Relaxed structures: β-In0.25Ga1.75O3/β-Al0.75Ga1.25O3 on β-Al0.25Ga1.75O3(010)

Each layer is strained to the substrate's lattice, and an alloy is one ordered cell. In a superlattice, the layers' middles were held while the interfaces relaxed.

A superlattice of the two layers (Al10Ga43In3O84), relaxed in r2SCAN:
140
Lattice="5.785 0 0 -2.9179 11.8439 0 0 0 21.2926" pbc="T T T"
O 0.187 1.906 0.013
O 2.749 2.086 0.013
Al 2.944 4.024 0.021
O 1.509 0.021 1.447
O 4.286 0.045 1.456
Al 1.39 1.896 1.467
O 1.579 3.845 1.468
O 4.11 4.002 1.493
Ga -0.03 4.828 1.465
Ga 2.866 6.953 1.458
O -1.303 7.83 1.517
O 1.28 7.953 1.508
Ga 1.507 9.958 1.456
Ga 4.358 1.121 2.943
Ga -1.454 10.806 2.949
O 0.219 1.946 2.951
O 2.742 2.094 2.953
Al 2.941 4.03 2.968
O 0.028 5.907 2.951
O 2.811 5.888 2.955
Al -0.097 7.783 2.969
O 0.084 9.74 2.956
O 2.727 9.911 2.952
O 1.509 0.043 4.44
O 4.289 0.057 4.44
Al 1.387 1.916 4.44
O 1.583 3.848 4.44
O 4.121 3.977 4.44
Ga -0.028 4.828 4.44
Ga 2.879 6.975 4.44
O -1.268 7.814 4.44
O 1.262 7.939 4.44
Ga 1.495 9.957 4.44
Ga 4.356 1.137 5.92
O 0.215 1.96 5.92
O 2.74 2.1 5.92
Al 2.942 4.033 5.92
O 0.029 5.909 5.92
O 2.822 5.89 5.92
Al -0.1 7.778 5.92
O 0.083 9.739 5.92
O 2.731 9.892 5.92
Ga -1.459 10.804 5.92
O 1.508 0.021 7.415
O 4.283 0.043 7.396
Al 1.39 1.896 7.394
O 1.583 3.854 7.393
O 4.124 4 7.369
Ga -0.024 4.842 7.408
Ga 2.882 6.972 7.409
O -1.27 7.823 7.397
O 1.266 7.942 7.394
Ga 1.496 9.957 7.404
O 0.185 1.913 8.831
O 2.749 2.086 8.835
Al 2.946 4.029 8.824
Ga 4.33 1.101 8.894
O 2.832 5.91 8.917
O 0.049 5.955 8.874
Al -0.087 7.811 8.867
O 0.091 9.744 8.881
O 2.716 9.88 8.903
Ga -1.467 10.769 8.893
O 4.228 3.949 10.183
O 1.551 3.854 10.263
O -1.267 7.87 10.338
O 1.269 7.974 10.345
O 4.288 0.036 10.397
Ga 1.319 1.852 10.392
Ga 0.002 4.884 10.353
Ga 2.884 7.051 10.373
Ga 1.499 9.957 10.41
O -1.44 11.776 10.422
Ga 4.309 1.011 11.949
O 0.12 1.911 11.929
O 2.696 1.926 11.938
In 3.001 4.06 11.878
O 0.037 5.878 11.916
Ga -0.11 7.818 11.907
O 0.114 9.795 11.921
O 2.703 9.86 11.945
Ga -1.482 10.754 11.948
O 2.853 6.144 11.964
O 4.285 0.01 13.488
Ga 1.287 1.818 13.492
O 1.504 3.818 13.473
O 4.332 3.912 13.47
Ga 0.035 4.928 13.494
Ga 2.897 7.141 13.499
O -1.256 7.937 13.481
O 1.271 8.011 13.484
Ga 1.507 9.957 13.491
O -1.468 11.741 13.494
Ga 4.293 0.989 15.046
O 0.122 1.845 15.046
O 2.684 1.901 15.046
In 2.978 4.048 15.046
O 0.075 5.932 15.046
O 2.872 6.157 15.046
Ga -0.089 7.859 15.046
O 0.123 9.818 15.046
O 2.702 9.862 15.046
Ga -1.483 10.752 15.046
O 4.284 0.013 16.607
Ga 1.277 1.796 16.607
O 1.49 3.813 16.607
O 4.337 3.925 16.607
Ga 0.034 4.946 16.607
Ga 2.901 7.134 16.607
O -1.255 7.938 16.607
O 1.282 8.018 16.607
Ga 1.513 9.967 16.607
O -1.468 11.725 16.607
O 2.844 6.124 18.136
Ga 4.308 0.999 18.162
O 0.119 1.902 18.18
O 2.693 1.915 18.166
In 2.998 4.041 18.214
O 0.032 5.875 18.2
Ga -0.102 7.824 18.186
O 0.117 9.802 18.183
O 2.7 9.884 18.162
Ga -1.477 10.757 18.169
O 4.289 0.042 19.728
Ga 1.312 1.852 19.732
Ga 2.87 7.024 19.735
O -1.301 7.882 19.724
O 1.282 7.985 19.723
Ga 1.51 9.962 19.71
O -1.443 11.779 19.702
Ga -0.007 4.863 19.76
O 1.55 3.844 19.852
O 4.209 3.947 19.931
Ga 4.329 1.097 21.242
O 2.83 5.915 21.219
O 2.72 9.88 21.233
Ga -1.474 10.792 21.246
O 0.048 5.9 21.262
Ga -0.121 7.812 21.269
O 0.105 9.793 21.252
